Relaxed structures from a DFT study of these cases:
- O in place of one Ni atom in the top plane of the Ni-terminated δ-Ni2Si(100) surface; axes b < a < c
- O in place of one Ni atom 0.7 Å below the Ni-terminated δ-Ni2Si(100) surface; axes b < a < c
- O in place of one Ni atom 3.8 Å below the Ni-terminated δ-Ni2Si(100) surface; axes b < a < c
- O in place of one Ni atom 4.4 Å below the Ni-terminated δ-Ni2Si(100) surface; axes b < a < c

They can include metastable forms, forms that only their symmetry keeps from distorting, and reference structures, such as a clean host or a free molecule. Many lattices were held, and may come from another functional. Learned potentials proposed many of the starting structures, and made any amorphous part.

A slab (39 Ni, 1 O and 20 Si atoms), relaxed in rev-vdW-DF2 with the first 24 atoms held:
60
Lattice="7.9554 0 0 -3.4654 6.5672 0 0 0 25.6" pbc="T T F"
Ni 0.833 1.489 5.5
Ni -0.9 4.773 5.5
Ni 3.056 2.662 6.145
Ni 1.323 5.945 6.145
Si 6.811 0.446 6.372
Si 5.078 3.729 6.372
Si 2.833 0.446 6.732
Si 1.101 3.729 6.732
Ni -0.922 2.662 6.958
Ni -2.655 5.945 6.958
Ni 4.811 1.489 7.603
Ni 3.078 4.773 7.603
Ni 1.412 1.794 8.006
Ni -0.321 5.078 8.006
Ni 7.145 0.622 8.652
Ni 5.412 3.905 8.652
Si 3.39 2.838 8.878
Si 1.657 6.122 8.878
Si -0.588 2.838 9.238
Si -2.321 6.122 9.238
Ni 3.167 0.622 9.464
Ni 1.434 3.905 9.464
Ni 5.39 1.794 10.109
Ni 3.657 5.078 10.109
Ni 0.824 1.484 10.523
Ni -0.916 4.767 10.521
Ni 3.054 2.657 11.143
Ni 1.319 5.946 11.143
Si 6.815 0.448 11.374
Si 5.077 3.729 11.407
Si 1.093 3.724 11.748
Si 2.831 0.442 11.751
Ni -0.921 2.67 12.011
Ni -2.651 5.945 12.024
Ni 4.813 1.493 12.6
Ni 3.066 4.762 12.576
Ni 1.385 1.77 13.024
Ni -0.345 5.066 13.01
Ni 7.133 0.624 13.624
Ni 5.407 3.898 13.698
Si 3.394 2.834 13.874
Si 1.66 6.117 13.892
Si -0.638 2.802 14.32
Si -2.371 6.126 14.338
Ni 3.16 0.6 14.395
Ni 1.402 3.871 14.412
Ni 3.56 5.083 15.019
Ni 5.409 1.713 15.18
Ni -0.815 4.778 15.529
Ni 0.807 1.536 15.584
Ni 3.009 2.535 16.086
Ni 1.284 5.987 16.144
Si 4.97 3.683 16.429
Si 2.738 0.373 16.671
Si 1.106 3.751 16.749
Ni -2.737 5.898 16.688
Ni -0.956 2.783 16.897
Si 6.639 0.36 17.03
Ni 3.069 4.666 17.353
O 6.73 1.476 18.214

A slab (39 Ni, 1 O and 20 Si atoms), relaxed in rev-vdW-DF2 with the first 24 atoms held:
60
Lattice="7.9554 0 0 -3.4654 6.5672 0 0 0 25.6" pbc="T T F"
Ni 0.833 1.489 5.5
Ni -0.9 4.773 5.5
Ni 3.056 2.662 6.145
Ni 1.323 5.945 6.145
Si 6.811 0.446 6.372
Si 5.078 3.729 6.372
Si 2.833 0.446 6.732
Si 1.101 3.729 6.732
Ni -0.922 2.662 6.958
Ni -2.655 5.945 6.958
Ni 4.811 1.489 7.603
Ni 3.078 4.773 7.603
Ni 1.412 1.794 8.006
Ni -0.321 5.078 8.006
Ni 7.145 0.622 8.652
Ni 5.412 3.905 8.652
Si 3.39 2.838 8.878
Si 1.657 6.122 8.878
Si -0.588 2.838 9.238
Si -2.321 6.122 9.238
Ni 3.167 0.622 9.464
Ni 1.434 3.905 9.464
Ni 5.39 1.794 10.109
Ni 3.657 5.078 10.109
Ni 0.826 1.484 10.521
Ni -0.899 4.775 10.521
Ni 3.062 2.663 11.131
Ni 1.329 5.951 11.157
Si 6.813 0.446 11.404
Si 5.083 3.733 11.363
Si 2.838 0.451 11.747
Si 1.106 3.729 11.745
Ni -0.912 2.664 11.988
Ni -2.65 5.95 11.998
Ni 4.804 1.511 12.616
Ni 3.075 4.75 12.606
Ni 1.427 1.796 13.011
Ni -0.344 5.072 13.021
Ni 5.413 3.903 13.617
Ni 7.162 0.637 13.691
Si 1.684 6.138 13.872
Si 3.39 2.844 14
Si -0.619 2.833 14.277
Si -2.345 6.109 14.292
Ni 3.173 0.609 14.42
Ni 1.396 3.919 14.436
Ni 5.341 1.845 15.145
Ni 3.658 4.991 15.075
Ni 0.997 1.576 15.501
Ni -0.854 4.808 15.568
Ni 1.254 6.012 16.11
Ni 3.035 2.618 16.306
Si 6.685 0.423 16.51
Si 5.169 3.704 16.638
Si 2.767 0.399 16.692
Ni -0.83 2.616 16.664
Ni -2.725 5.988 16.67
Si 1.07 3.837 16.759
Ni 2.985 4.865 17.438
O 4.105 3.377 17.894

A slab (39 Ni, 1 O and 20 Si atoms), relaxed in rev-vdW-DF2 with the first 24 atoms held:
60
Lattice="7.9554 0 0 -3.4654 6.5672 0 0 0 25.6" pbc="T T F"
Ni 0.833 1.489 5.5
Ni -0.9 4.773 5.5
Ni 3.056 2.662 6.145
Ni 1.323 5.945 6.145
Si 6.811 0.446 6.372
Si 5.078 3.729 6.372
Si 2.833 0.446 6.732
Si 1.101 3.729 6.732
Ni -0.922 2.662 6.958
Ni -2.655 5.945 6.958
Ni 4.811 1.489 7.603
Ni 3.078 4.773 7.603
Ni 1.412 1.794 8.006
Ni -0.321 5.078 8.006
Ni 7.145 0.622 8.652
Ni 5.412 3.905 8.652
Si 3.39 2.838 8.878
Si 1.657 6.122 8.878
Si -0.588 2.838 9.238
Si -2.321 6.122 9.238
Ni 3.167 0.622 9.464
Ni 1.434 3.905 9.464
Ni 5.39 1.794 10.109
Ni 3.657 5.078 10.109
Ni 0.839 1.505 10.52
Ni -0.894 4.76 10.523
Ni 3.062 2.665 11.152
Ni 1.33 5.945 11.151
Si 6.823 0.463 11.344
Si 5.091 3.725 11.404
Si 2.838 0.447 11.755
Si 1.108 3.736 11.757
Ni -2.642 5.947 11.937
Ni -0.903 2.679 12.03
Ni 4.815 1.487 12.579
Ni 3.103 4.775 12.598
Ni 1.387 1.793 13.046
Ni -0.342 5.066 13.045
Ni 7.142 0.639 13.587
Ni 5.421 3.89 13.705
Si 3.405 2.836 13.85
Si 1.68 6.13 13.882
Si -2.348 6.114 14.19
Ni 3.135 0.595 14.434
Si -0.579 2.807 14.359
Ni 1.441 3.918 14.414
Ni 5.342 1.714 15.024
Ni 3.694 5.22 15.149
Ni 0.796 1.26 15.675
Ni -1 4.894 15.652
Ni 2.921 2.593 16.032
Ni 1.338 5.884 16.119
Si 4.965 3.693 16.467
Si 2.848 0.414 16.742
Ni -0.994 2.651 16.688
Si 1.022 3.643 16.716
Si 6.814 0.401 16.906
Ni 4.739 1.532 17.352
Ni 3.045 4.546 17.463
O 3.646 6.107 18.276

A slab (39 Ni, 1 O and 20 Si atoms), relaxed in rev-vdW-DF2 with the first 24 atoms held:
60
Lattice="7.9554 0 0 -3.4654 6.5672 0 0 0 25.6" pbc="T T F"
Ni 0.833 1.489 5.5
Ni -0.9 4.773 5.5
Ni 3.056 2.662 6.145
Ni 1.323 5.945 6.145
Si 6.811 0.446 6.372
Si 5.078 3.729 6.372
Si 2.833 0.446 6.732
Si 1.101 3.729 6.732
Ni -0.922 2.662 6.958
Ni -2.655 5.945 6.958
Ni 4.811 1.489 7.603
Ni 3.078 4.773 7.603
Ni 1.412 1.794 8.006
Ni -0.321 5.078 8.006
Ni 7.145 0.622 8.652
Ni 5.412 3.905 8.652
Si 3.39 2.838 8.878
Si 1.657 6.122 8.878
Si -0.588 2.838 9.238
Si -2.321 6.122 9.238
Ni 3.167 0.622 9.464
Ni 1.434 3.905 9.464
Ni 5.39 1.794 10.109
Ni 3.657 5.078 10.109
Ni 0.851 1.499 10.514
Ni -0.945 4.748 10.547
Ni 3.072 2.671 11.141
Ni 1.293 5.93 11.137
Si 6.805 0.442 11.319
Si 5.077 3.729 11.577
Si 2.817 0.423 11.741
Si 1.072 3.73 11.742
Ni -0.922 2.653 12.001
Ni -2.662 5.951 12.002
Ni 4.775 1.484 12.558
Ni 3.053 4.747 12.558
Ni 1.431 1.805 13.003
Ni -0.45 5.011 13.082
Ni 7.202 0.652 13.522
Si 1.666 6.127 13.833
Si 3.46 2.876 13.885
Si -0.612 2.863 14.28
Si -2.315 6.089 14.28
Ni 3.183 0.641 14.436
Ni 1.459 3.909 14.436
O 4.747 3.555 14.858
Ni 5.538 1.575 15.023
Ni 3.558 5.325 15.024
Ni 0.821 1.483 15.5
Ni -0.77 4.841 15.589
Ni 1.327 5.948 16.118
Ni 2.85 2.555 16.195
Si 4.98 3.678 16.65
Ni -0.941 2.665 16.73
Ni -2.663 5.929 16.73
Si 2.836 0.39 16.782
Si 6.743 0.41 16.834
Si 1.056 3.764 16.782
Ni 4.76 1.518 17.374
Ni 3.073 4.716 17.374

A slab (39 Ni, 1 O and 20 Si atoms), relaxed in rev-vdW-DF2 with the first 24 atoms held:
60
Lattice="7.9554 0 0 -3.4654 6.5672 0 0 0 25.6" pbc="T T F"
Ni 0.833 1.489 5.5
Ni -0.9 4.773 5.5
Ni 3.056 2.662 6.145
Ni 1.323 5.945 6.145
Si 6.811 0.446 6.372
Si 5.078 3.729 6.372
Si 2.833 0.446 6.732
Si 1.101 3.729 6.732
Ni -0.922 2.662 6.958
Ni -2.655 5.945 6.958
Ni 4.811 1.489 7.603
Ni 3.078 4.773 7.603
Ni 1.412 1.794 8.006
Ni -0.321 5.078 8.006
Ni 7.145 0.622 8.652
Ni 5.412 3.905 8.652
Si 3.39 2.838 8.878
Si 1.657 6.122 8.878
Si -0.588 2.838 9.238
Si -2.321 6.122 9.238
Ni 3.167 0.622 9.464
Ni 1.434 3.905 9.464
Ni 5.39 1.794 10.109
Ni 3.657 5.078 10.109
Ni 0.839 1.487 10.513
Ni -0.96 4.755 10.55
Ni 3.06 2.67 11.147
Ni 1.299 5.933 11.129
Si 6.803 0.437 11.354
Si 5.069 3.725 11.584
Si 2.803 0.425 11.732
Si 1.075 3.728 11.739
Ni -0.927 2.651 11.977
Ni -2.674 5.948 12.042
Ni 4.778 1.471 12.557
Ni 3.055 4.768 12.574
Ni 1.393 1.782 13
Ni -0.398 5.042 13.052
Ni 7.139 0.663 13.605
Si 3.404 2.852 13.804
Si 1.635 6.102 13.875
Si -0.665 2.877 14.215
Si -2.376 6.124 14.317
Ni 3.097 0.603 14.429
Ni 1.394 3.893 14.442
Ni 5.311 1.524 15.024
O 5.856 3.49 15.003
Ni 3.593 5.137 14.988
Ni 0.776 1.627 15.555
Ni -0.683 4.885 15.73
Ni 3.101 2.666 16.036
Ni 1.373 5.951 16.176
Si 6.799 0.499 16.738
Si 5.191 3.692 16.702
Ni -2.61 6.002 16.681
Si 2.892 0.513 16.782
Si 1.214 3.729 16.794
Ni -0.747 2.688 17.265
Ni 3.22 4.762 17.323
Ni 4.867 1.567 17.423

A slab (39 Ni, 1 O and 20 Si atoms), relaxed in rev-vdW-DF2 with the first 24 atoms held:
60
Lattice="7.9554 0 0 -3.4654 6.5672 0 0 0 25.6" pbc="T T F"
Ni 0.833 1.489 5.5
Ni -0.9 4.773 5.5
Ni 3.056 2.662 6.145
Ni 1.323 5.945 6.145
Si 6.811 0.446 6.372
Si 5.078 3.729 6.372
Si 2.833 0.446 6.732
Si 1.101 3.729 6.732
Ni -0.922 2.662 6.958
Ni -2.655 5.945 6.958
Ni 4.811 1.489 7.603
Ni 3.078 4.773 7.603
Ni 1.412 1.794 8.006
Ni -0.321 5.078 8.006
Ni 7.145 0.622 8.652
Ni 5.412 3.905 8.652
Si 3.39 2.838 8.878
Si 1.657 6.122 8.878
Si -0.588 2.838 9.238
Si -2.321 6.122 9.238
Ni 3.167 0.622 9.464
Ni 1.434 3.905 9.464
Ni 5.39 1.794 10.109
Ni 3.657 5.078 10.109
Ni 0.791 1.496 10.544
Ni -0.905 4.787 10.56
Ni 1.348 5.943 11.043
Ni 3.048 2.624 11.164
Si 6.786 0.477 11.417
Si 5.088 3.749 11.403
Si 2.731 0.387 11.727
Si 1.107 3.752 11.79
Ni -2.717 5.96 12.044
Ni -0.869 2.721 12.072
Ni 4.896 1.698 12.576
Ni 3.021 4.779 12.621
O 0.298 6.384 13.015
Ni 1.371 1.769 13.074
Ni 7.071 0.649 13.677
Ni 5.409 3.959 13.672
Si 3.374 2.843 13.964
Si 1.676 6.109 14.035
Si -0.692 2.851 14.4
Si -2.454 6.121 14.381
Ni 1.368 3.873 14.478
Ni 2.984 0.658 14.72
Ni 5.278 1.761 15.084
Ni 3.59 5.016 15.105
Ni 0.782 1.538 15.629
Ni -0.947 4.805 15.656
Ni 2.949 2.664 16.219
Ni 1.176 5.933 16.198
Ni -1.044 2.65 16.813
Si 0.994 3.729 16.814
Ni -2.771 5.952 16.799
Si 6.637 0.41 16.859
Si 4.908 3.701 16.907
Si 2.718 0.461 16.978
Ni 4.702 1.478 17.492
Ni 2.948 4.778 17.484
